Relaxed structures: Fm-3m Al(100) on P6/mmm VB2(10-12)

9 cells of Al(100) on 4 of VB2(10-12), with [01-1] along [5-4-1-3]; the film is strained by +0.3% and +0.1% in the plane and −0.1% along its normal. The learned potential PET-MAD placed the film on the substrate, for up to three pairs of terminations. DFT then relaxed up to 6 Å on each side of the interface, with the rest of the substrate held and the rest of the film rigid, and the same atoms of each slab alone.

The interface (Al54B64V32), relaxed in r2SCAN+rVV10:
150
Lattice="5.9712 5.9825 0 -5.9712 5.9825 0 0 0 35.84" pbc="T T F"
B -2.985 3.698 7.129
B 0.001 3.698 7.129
B 2.986 3.698 7.129
B 0 9.681 7.129
B -4.478 4.518 7.349
B -1.492 4.518 7.349
B 1.493 4.518 7.349
B 4.479 4.518 7.349
V -1.494 2.404 7.933
V 1.492 2.404 7.933
V -1.494 8.386 7.933
V 1.492 8.386 7.933
B -4.479 6.064 8.096
B -1.493 6.064 8.096
B 1.493 6.064 8.096
B 4.478 6.064 8.096
B 0 0.807 8.563
B -2.986 6.79 8.563
B 0 6.79 8.563
B 2.985 6.79 8.563
V -2.985 4.554 9.167
V 0.001 4.554 9.167
V 2.986 4.554 9.167
V 0 10.537 9.167
B 0 2.274 9.566
B -2.986 8.256 9.566
B 0 8.256 9.566
B 2.986 8.256 9.566
B -1.493 3.039 10
B 1.493 3.039 10
B -1.493 9.022 10
B 1.493 9.022 10
V -4.478 6.769 10.422
V -1.493 6.769 10.422
V 1.493 6.769 10.422
V 4.478 6.769 10.422
B -4.479 4.54 10.855
B -1.493 4.54 10.855
B 1.493 4.54 10.855
B 4.478 4.54 10.855
B -2.986 5.282 11.281
B 0 5.282 11.281
B 2.986 5.282 11.281
B 0 11.265 11.281
V -2.986 3.025 11.713
V 0 3.025 11.713
V 2.986 3.025 11.713
V 0 9.008 11.713
B 2.987 6.762 12.148
B 0.001 0.78 12.156
B -2.985 6.763 12.152
B 0 6.761 12.15
B -1.49 1.519 12.58
B 1.493 1.519 12.581
B -1.492 7.504 12.575
B 1.494 7.504 12.572
V -1.493 5.249 13.009
V 1.495 5.243 13.002
V -4.48 5.257 13.021
V 4.484 5.253 13.016
B -1.492 3.007 13.46
B 1.495 3.002 13.461
B -1.489 8.991 13.459
B 1.493 8.995 13.451
B -2.984 3.747 13.897
B 0.001 3.739 13.895
B 2.989 3.743 13.892
B 0 9.737 13.897
V 0.005 1.5 14.309
V -2.981 7.483 14.29
V 0 7.486 14.27
V 2.988 7.485 14.277
B -2.987 5.236 14.775
B 0.001 5.218 14.771
B 2.995 5.221 14.765
B 0.006 11.223 14.804
B -4.476 5.991 15.238
B -1.483 5.979 15.186
B 1.492 5.978 15.15
B 4.486 5.981 15.223
V -1.504 3.705 15.576
V 1.502 3.707 15.566
V -1.473 9.688 15.569
V 1.486 9.696 15.562
B 1.477 7.511 16.049
B -1.499 1.541 16.139
B -1.479 7.523 16.077
B 1.512 1.547 16.17
B 0.004 2.278 16.505
B 0.001 8.247 16.526
B 2.965 8.201 16.463
B -2.97 8.256 16.5
V 2.937 6.055 16.733
V -2.926 6.056 16.785
V 0.035 6.09 16.752
V -0.014 0.119 16.862
Al -3.267 3.71 18.011
Al -0.056 9.831 18.234
Al 1.603 4.486 18.443
Al 1.518 7.362 18.533
Al -1.742 7.681 18.46
Al -1.144 4.98 18.628
Al -0.12 2.1 18.757
Al 4.12 5.896 18.914
Al -4.231 6.053 18.951
Al 3.845 8.068 20.601
Al -2.009 9.868 20.595
Al 1.94 2.101 20.652
Al -0.056 7.904 20.69
Al 1.837 9.96 20.67
Al -0.039 4.049 20.782
Al -2.09 6.037 20.848
Al 1.949 5.986 20.82
Al 5.883 6.012 20.873
Al -0.083 2.038 22.663
Al -2.076 4.003 22.66
Al 1.946 4 22.676
Al -4.051 6.018 22.707
Al -0.061 6.014 22.731
Al 3.895 6.01 22.694
Al -2.043 8.016 22.681
Al 1.911 8.014 22.674
Al -0.084 9.968 22.659
Al 1.918 2.022 24.657
Al -0.073 4.016 24.657
Al 3.908 4.016 24.657
Al -2.063 6.01 24.657
Al 1.918 6.01 24.657
Al 5.898 6.01 24.657
Al -0.073 8.005 24.657
Al 3.908 8.005 24.657
Al 1.918 9.999 24.657
Al -0.073 2.021 26.667
Al -2.063 4.015 26.667
Al 1.918 4.015 26.667
Al -4.054 6.009 26.667
Al -0.073 6.009 26.667
Al 3.908 6.009 26.667
Al -2.063 8.004 26.667
Al 1.918 8.004 26.667
Al -0.073 9.998 26.667
Al 1.919 2.02 28.693
Al -0.072 4.014 28.693
Al 3.909 4.014 28.693
Al -2.062 6.008 28.693
Al 1.919 6.008 28.693
Al 5.9 6.008 28.693
Al -0.072 8.002 28.693
Al 3.909 8.002 28.693
Al 1.919 9.996 28.693

The strained slab of Fm-3m Al(100) alone (Al54), relaxed in r2SCAN+rVV10:
54
Lattice="5.9712 5.9825 0 -5.9712 5.9825 0 0 0 24" pbc="T T F"
Al -0.049 2.028 7.122
Al -2.04 4.022 7.122
Al 1.941 4.022 7.122
Al -4.03 6.016 7.122
Al -0.049 6.016 7.122
Al 3.931 6.016 7.122
Al -2.04 8.01 7.122
Al 1.941 8.01 7.122
Al -0.049 10.005 7.122
Al 1.941 2.028 9.067
Al -0.049 4.022 9.067
Al 3.931 4.022 9.067
Al -2.04 6.016 9.067
Al 1.941 6.016 9.067
Al 5.922 6.016 9.067
Al -0.049 8.01 9.067
Al 3.931 8.01 9.067
Al 1.941 10.005 9.067
Al -0.05 2.028 10.976
Al -2.04 4.022 10.976
Al 1.941 4.022 10.976
Al -4.03 6.016 10.976
Al -0.05 6.016 10.976
Al 3.931 6.016 10.976
Al -2.04 8.01 10.976
Al 1.941 8.01 10.976
Al -0.05 10.005 10.976
Al 1.94 2.028 13.008
Al -0.05 4.022 13.008
Al 3.931 4.022 13.008
Al -2.041 6.016 13.008
Al 1.94 6.016 13.008
Al 5.921 6.016 13.008
Al -0.05 8.011 13.008
Al 3.931 8.011 13.008
Al 1.94 10.005 13.008
Al -0.05 2.027 15.018
Al -2.041 4.021 15.018
Al 1.94 4.021 15.018
Al -4.031 6.015 15.018
Al -0.05 6.015 15.018
Al 3.931 6.015 15.018
Al -2.041 8.01 15.018
Al 1.94 8.01 15.018
Al -0.05 10.004 15.018
Al 1.941 2.026 17.045
Al -0.049 4.02 17.045
Al 3.932 4.02 17.045
Al -2.04 6.014 17.045
Al 1.941 6.014 17.045
Al 5.922 6.014 17.045
Al -0.049 8.008 17.045
Al 3.932 8.008 17.045
Al 1.941 10.002 17.045

The interface (Al54B64V32), relaxed in r2SCAN+rVV10:
150
Lattice="5.9712 5.9825 0 -5.9712 5.9825 0 0 0 34.56" pbc="T T F"
V -0.001 0.031 6.645
V -2.987 6.013 6.645
V -0.001 6.013 6.645
V 2.985 6.013 6.645
B -2.987 3.776 6.927
B -0.001 3.776 6.927
B 2.985 3.776 6.927
B -0.001 9.759 6.927
B -4.48 4.508 7.105
B -1.495 4.508 7.105
B 1.491 4.508 7.105
B 4.477 4.508 7.105
V -1.494 2.353 7.841
V 1.492 2.353 7.841
V -1.494 8.335 7.841
V 1.492 8.335 7.841
B -4.479 6.046 8.163
B -1.494 6.046 8.163
B 1.492 6.046 8.163
B 4.477 6.046 8.163
B -0.001 0.824 8.611
B -2.987 6.807 8.611
B -0.001 6.807 8.611
B 2.985 6.807 8.611
V -2.985 4.548 9.113
V 0 4.548 9.113
V 2.986 4.548 9.113
V 0 10.53 9.113
B -0.001 2.311 9.502
B -2.986 8.293 9.502
B 0 8.293 9.502
B 2.985 8.293 9.502
B -1.493 3.057 9.928
B 1.492 3.057 9.928
B -1.493 9.04 9.928
B 1.493 9.04 9.928
V -4.479 6.779 10.36
V -1.493 6.779 10.36
V 1.492 6.779 10.36
V 4.478 6.779 10.36
B -4.479 4.539 10.797
B -1.493 4.539 10.797
B 1.492 4.539 10.797
B 4.478 4.539 10.797
B -2.986 5.271 11.228
B 0 5.271 11.228
B 2.986 5.271 11.228
B 0 11.254 11.228
V -2.986 3.014 11.678
V 0.003 3.017 11.677
V 2.985 3.02 11.684
V -0.004 9 11.677
B 0.001 0.774 12.104
B -2.986 6.758 12.105
B -0.002 6.756 12.104
B 2.985 6.755 12.106
B -1.492 1.515 12.536
B 1.493 1.52 12.544
B -1.494 7.503 12.544
B 1.491 7.498 12.536
V -4.481 5.263 12.946
V -1.491 5.263 12.946
V 1.495 5.263 12.956
V 4.476 5.263 12.956
B -1.488 3.011 13.388
B 1.498 3.02 13.407
B -1.499 9.003 13.407
B 1.486 8.993 13.388
B -2.986 3.771 13.815
B 0.01 3.777 13.835
B -0.011 9.759 13.835
B 2.985 3.774 13.861
V 0.006 1.521 14.259
V -2.986 7.498 14.277
V -0.007 7.503 14.258
V 2.985 7.497 14.267
B -2.986 5.246 14.775
B 0.002 5.263 14.781
B 2.985 5.258 14.79
B -0.003 11.245 14.782
B -4.479 5.97 15.192
B -1.494 5.97 15.191
B 1.499 5.988 15.244
B 4.471 5.987 15.244
V -1.482 3.707 15.433
V 1.48 9.689 15.432
V 1.482 3.748 15.489
V -1.484 9.729 15.488
B 1.489 1.527 15.982
B -1.491 7.509 15.982
B 1.528 7.504 16.112
B 4.442 7.503 16.111
B 2.985 8.382 16.272
B -0.003 2.24 16.386
B 0.001 8.222 16.386
B -2.986 8.201 16.452
Al -2.989 4.788 17.309
Al 1.048 5.814 17.571
Al 4.909 5.814 17.579
Al -0.628 3.678 17.933
Al 2.979 3.895 17.871
Al 0.619 9.662 17.932
Al 1.293 1.627 18.085
Al -1.302 7.612 18.085
Al 2.977 7.638 18.198
Al -5.024 5.63 19.804
Al -0.962 5.629 19.802
Al -0.955 1.661 19.892
Al -2.994 3.725 19.861
Al 1.081 3.663 19.939
Al 2.979 5.626 19.879
Al 0.941 7.643 19.891
Al -1.094 9.647 19.939
Al -2.992 7.589 20.067
Al -1.003 3.668 21.806
Al -2.993 5.624 21.838
Al 0.993 5.65 21.806
Al 4.964 5.65 21.806
Al 2.978 7.635 21.786
Al 0.988 9.65 21.807
Al 0.966 1.64 21.858
Al 2.979 3.666 21.877
Al -0.981 7.623 21.858
Al -1.003 1.656 23.806
Al -2.993 3.65 23.806
Al 0.988 3.65 23.806
Al -4.984 5.644 23.806
Al -1.003 5.644 23.806
Al 2.978 5.644 23.806
Al -2.993 7.638 23.806
Al 0.988 7.638 23.806
Al -1.003 9.633 23.806
Al 0.988 1.655 25.816
Al -1.003 3.649 25.816
Al 2.978 3.649 25.816
Al -2.993 5.643 25.816
Al 0.988 5.643 25.816
Al 4.968 5.643 25.816
Al -1.003 7.637 25.816
Al 2.978 7.637 25.816
Al 0.988 9.632 25.816
Al -1.002 1.654 27.843
Al -2.992 3.648 27.843
Al 0.989 3.648 27.843
Al -4.982 5.642 27.843
Al -1.002 5.642 27.843
Al 2.979 5.642 27.843
Al -2.992 7.636 27.843
Al 0.989 7.636 27.843
Al -1.002 9.63 27.843
